Relaxed surfaces of Mo2OsIrN (Pmma)

Miller indices refer to the conventional cell with roughly a = 18.6 Å, b = 2.8 Å, c = 4.9 Å. A slab's termination, or an adsorbate's site, needn't be the most stable one. Unless it was free, the lattice is the bulk crystal's, which may come from another functional.

A (100) slab with N added as an adsorbate (Ir16Mo32N17Os16), relaxed in RPBE with the first 40 atoms held:
81
Lattice="5.6635 4.9124 0 -5.6635 4.9124 0 0 0 31.1278" pbc="T T F"
Os 0 1.648 6.137
Ir -4.248 4.091 6.104
Ir -1.416 4.091 6.104
Ir 1.416 4.091 6.104
Ir 4.248 4.091 6.104
Os -2.832 6.56 6.137
Os 0 6.56 6.137
Os 2.832 6.56 6.137
Mo -2.832 3.276 8.185
Mo 0 3.276 8.185
Mo 2.832 3.276 8.185
Mo -4.248 5.736 8.181
Mo -1.416 5.736 8.181
Mo 1.416 5.736 8.181
Mo 4.248 5.736 8.181
Mo 0 8.188 8.185
N 0 1.644 9.621
N -4.248 4.089 9.62
N -1.416 4.089 9.62
N 1.416 4.089 9.62
N 4.248 4.089 9.62
N -2.832 6.556 9.621
N 0 6.556 9.621
N 2.832 6.556 9.621
Mo -2.832 3.275 11.028
Mo 0 3.275 11.028
Mo 2.832 3.275 11.028
Mo -4.248 5.736 11.03
Mo -1.416 5.736 11.03
Mo 1.416 5.736 11.03
Mo 4.248 5.736 11.03
Mo 0 8.188 11.028
Os 0 1.64 13.152
Ir -4.248 4.093 13.175
Ir -1.416 4.093 13.175
Ir 1.416 4.093 13.175
Ir 4.248 4.093 13.175
Os -2.832 6.552 13.152
Os 0 6.552 13.152
Os 2.832 6.552 13.152
Os -2.834 3.269 15.477
Os -0.002 3.266 15.477
Os 2.834 3.266 15.477
Ir -4.248 5.728 15.455
Ir -1.416 5.729 15.456
Ir 1.416 5.73 15.454
Ir 4.248 5.729 15.456
Os 0.002 8.182 15.477
Mo 0 1.632 17.603
Mo -4.248 4.089 17.599
Mo -1.418 4.088 17.601
Mo 1.416 4.085 17.59
Mo 4.25 4.088 17.601
Mo -2.831 6.544 17.603
Mo 0 6.55 17.603
Mo 2.831 6.55 17.603
N -2.838 3.27 19.024
N -0.006 3.264 19.008
N 2.838 3.264 19.008
N -4.248 5.732 19.029
N -1.409 5.737 19.002
N 1.416 5.725 19
N 4.241 5.737 19.002
N 0.006 8.183 19.024
Mo -0.011 1.636 20.444
Mo -1.415 4.097 20.448
Mo 1.416 4.07 20.432
Mo 4.247 4.097 20.448
Mo -2.82 6.548 20.444
Mo 0.013 6.544 20.45
Mo 2.819 6.544 20.45
Mo -4.248 4.096 20.458
Os -0.042 3.257 22.496
Os 2.874 3.257 22.496
Ir 1.416 5.614 22.53
Ir -1.338 5.777 22.533
Ir 4.17 5.777 22.533
Os -2.744 3.229 22.561
Ir -4.248 5.838 22.59
Os -0.088 8.141 22.561
N -4.248 4.058 23.491

A (100) slab with N added as an adsorbate (Ir16Mo32N17Os16), relaxed in RPBE with the first 40 atoms held:
81
Lattice="5.6635 4.9124 0 -5.6635 4.9124 0 0 0 31.1278" pbc="T T F"
Os 0 1.648 6.137
Ir -4.248 4.091 6.104
Ir -1.416 4.091 6.104
Ir 1.416 4.091 6.104
Ir 4.248 4.091 6.104
Os -2.832 6.56 6.137
Os 0 6.56 6.137
Os 2.832 6.56 6.137
Mo -2.832 3.276 8.185
Mo 0 3.276 8.185
Mo 2.832 3.276 8.185
Mo -4.248 5.736 8.181
Mo -1.416 5.736 8.181
Mo 1.416 5.736 8.181
Mo 4.248 5.736 8.181
Mo 0 8.188 8.185
N 0 1.644 9.621
N -4.248 4.089 9.62
N -1.416 4.089 9.62
N 1.416 4.089 9.62
N 4.248 4.089 9.62
N -2.832 6.556 9.621
N 0 6.556 9.621
N 2.832 6.556 9.621
Mo -2.832 3.275 11.028
Mo 0 3.275 11.028
Mo 2.832 3.275 11.028
Mo -4.248 5.736 11.03
Mo -1.416 5.736 11.03
Mo 1.416 5.736 11.03
Mo 4.248 5.736 11.03
Mo 0 8.188 11.028
Os 0 1.64 13.152
Ir -4.248 4.093 13.175
Ir -1.416 4.093 13.175
Ir 1.416 4.093 13.175
Ir 4.248 4.093 13.175
Os -2.832 6.552 13.152
Os 0 6.552 13.152
Os 2.832 6.552 13.152
Os -2.834 3.268 15.48
Os 0 3.265 15.477
Os 2.834 3.268 15.48
Ir -4.25 5.73 15.455
Ir -1.418 5.728 15.456
Ir 1.418 5.728 15.456
Ir 4.25 5.73 15.455
Os 0 8.18 15.477
Mo 0 1.638 17.596
Mo -4.249 4.09 17.602
Mo -1.418 4.085 17.599
Mo 1.418 4.085 17.599
Mo 4.249 4.09 17.602
Mo -2.835 6.547 17.604
Mo 0 6.545 17.595
Mo 2.835 6.547 17.604
N -2.839 3.271 19.003
N 0 3.266 19.027
N 2.839 3.271 19.003
N -4.252 5.74 19.026
N -1.422 5.729 19.009
N 1.422 5.729 19.009
N 4.252 5.74 19.026
N 0 8.17 18.997
Mo 0 1.641 20.442
Mo -1.426 4.087 20.441
Mo 1.426 4.087 20.441
Mo 0 6.526 20.431
Mo -4.256 4.094 20.455
Mo 4.256 4.094 20.455
Mo -2.829 6.558 20.45
Mo 2.829 6.558 20.45
Os -2.91 3.319 22.499
Os 2.91 3.319 22.499
Ir -1.432 5.72 22.535
Ir 1.432 5.72 22.535
Os 0 8.074 22.491
Os 0 3.369 22.561
Ir -4.15 5.693 22.597
Ir 4.15 5.693 22.597
N 0 1.688 23.505

A (100) slab with O added as an adsorbate (Ir16Mo32N16OOs16), relaxed in RPBE with the first 40 atoms held:
81
Lattice="5.6635 4.9124 0 -5.6635 4.9124 0 0 0 31.1278" pbc="T T F"
Os 0 1.648 6.137
Ir -4.248 4.091 6.104
Ir -1.416 4.091 6.104
Ir 1.416 4.091 6.104
Ir 4.248 4.091 6.104
Os -2.832 6.56 6.137
Os 0 6.56 6.137
Os 2.832 6.56 6.137
Mo -2.832 3.276 8.185
Mo 0 3.276 8.185
Mo 2.832 3.276 8.185
Mo -4.248 5.736 8.181
Mo -1.416 5.736 8.181
Mo 1.416 5.736 8.181
Mo 4.248 5.736 8.181
Mo 0 8.188 8.185
N 0 1.644 9.621
N -4.248 4.089 9.62
N -1.416 4.089 9.62
N 1.416 4.089 9.62
N 4.248 4.089 9.62
N -2.832 6.556 9.621
N 0 6.556 9.621
N 2.832 6.556 9.621
Mo -2.832 3.275 11.028
Mo 0 3.275 11.028
Mo 2.832 3.275 11.028
Mo -4.248 5.736 11.03
Mo -1.416 5.736 11.03
Mo 1.416 5.736 11.03
Mo 4.248 5.736 11.03
Mo 0 8.188 11.028
Os 0 1.64 13.152
Ir -4.248 4.093 13.175
Ir -1.416 4.093 13.175
Ir 1.416 4.093 13.175
Ir 4.248 4.093 13.175
Os -2.832 6.552 13.152
Os 0 6.552 13.152
Os 2.832 6.552 13.152
Os -2.834 3.269 15.477
Os -0.002 3.266 15.476
Os 2.834 3.266 15.476
Ir -4.248 5.728 15.455
Ir -1.416 5.728 15.454
Ir 1.416 5.729 15.453
Ir 4.248 5.728 15.454
Os 0.002 8.181 15.477
Mo 0 1.632 17.602
Mo -4.248 4.088 17.597
Mo -1.417 4.087 17.601
Mo 1.416 4.085 17.59
Mo 4.249 4.087 17.601
Mo -2.831 6.545 17.602
Mo 0.001 6.548 17.604
Mo 2.831 6.548 17.604
N -2.839 3.269 19.022
N -0.005 3.265 19.008
N 2.837 3.265 19.008
N -4.248 5.728 19.027
N -1.411 5.736 19.002
N 1.416 5.725 18.998
N 4.243 5.736 19.002
N 0.007 8.182 19.022
Mo -0.003 1.635 20.441
Mo -1.418 4.091 20.449
Mo 1.416 4.075 20.434
Mo 4.25 4.091 20.449
Mo -2.829 6.547 20.441
Mo 0.008 6.544 20.45
Mo 2.824 6.544 20.45
Mo -4.248 4.091 20.456
Os -0.049 3.253 22.494
Os 2.881 3.253 22.494
Ir 1.416 5.626 22.529
Ir -1.356 5.776 22.529
Ir 4.187 5.776 22.529
Os -2.737 3.22 22.554
Ir -4.248 5.855 22.58
Os -0.094 8.132 22.554
O -4.248 4.043 23.644

A (100) slab with O added as an adsorbate (Ir16Mo32N16OOs16), relaxed in RPBE with the first 40 atoms held:
81
Lattice="5.6635 4.9124 0 -5.6635 4.9124 0 0 0 31.1278" pbc="T T F"
Os 0 1.648 6.137
Ir -4.248 4.091 6.104
Ir -1.416 4.091 6.104
Ir 1.416 4.091 6.104
Ir 4.248 4.091 6.104
Os -2.832 6.56 6.137
Os 0 6.56 6.137
Os 2.832 6.56 6.137
Mo -2.832 3.276 8.185
Mo 0 3.276 8.185
Mo 2.832 3.276 8.185
Mo -4.248 5.736 8.181
Mo -1.416 5.736 8.181
Mo 1.416 5.736 8.181
Mo 4.248 5.736 8.181
Mo 0 8.188 8.185
N 0 1.644 9.621
N -4.248 4.089 9.62
N -1.416 4.089 9.62
N 1.416 4.089 9.62
N 4.248 4.089 9.62
N -2.832 6.556 9.621
N 0 6.556 9.621
N 2.832 6.556 9.621
Mo -2.832 3.275 11.028
Mo 0 3.275 11.028
Mo 2.832 3.275 11.028
Mo -4.248 5.736 11.03
Mo -1.416 5.736 11.03
Mo 1.416 5.736 11.03
Mo 4.248 5.736 11.03
Mo 0 8.188 11.028
Os 0 1.64 13.152
Ir -4.248 4.093 13.175
Ir -1.416 4.093 13.175
Ir 1.416 4.093 13.175
Ir 4.248 4.093 13.175
Os -2.832 6.552 13.152
Os 0 6.552 13.152
Os 2.832 6.552 13.152
Os -2.833 3.266 15.479
Os 0 3.263 15.481
Os 2.833 3.266 15.479
Ir -4.25 5.728 15.458
Ir -1.418 5.726 15.458
Ir 1.418 5.726 15.458
Ir 4.25 5.728 15.458
Os 0 8.179 15.478
Mo 0 1.633 17.6
Mo -4.249 4.087 17.604
Mo -1.418 4.082 17.602
Mo 1.418 4.082 17.602
Mo 4.249 4.087 17.604
Mo -2.834 6.545 17.607
Mo 0 6.542 17.597
Mo 2.834 6.545 17.607
N -2.835 3.263 19.004
N 0 3.263 19.031
N 2.835 3.263 19.004
N -4.251 5.733 19.027
N -1.421 5.728 19.011
N 1.421 5.728 19.011
N 4.251 5.733 19.027
N 0 8.17 18.998
Mo 0 1.635 20.44
Mo -1.411 4.09 20.45
Mo 1.411 4.09 20.45
Mo 0 6.535 20.431
Mo -4.251 4.09 20.455
Mo 4.251 4.09 20.455
Mo -2.83 6.546 20.455
Mo 2.83 6.546 20.455
Os -2.898 3.31 22.495
Os 2.898 3.31 22.495
Ir -1.409 5.716 22.534
Ir 1.409 5.716 22.534
Os 0 8.104 22.494
Os 0 3.347 22.553
Ir -4.18 5.69 22.576
Ir 4.18 5.69 22.576
O 0 1.75 23.752
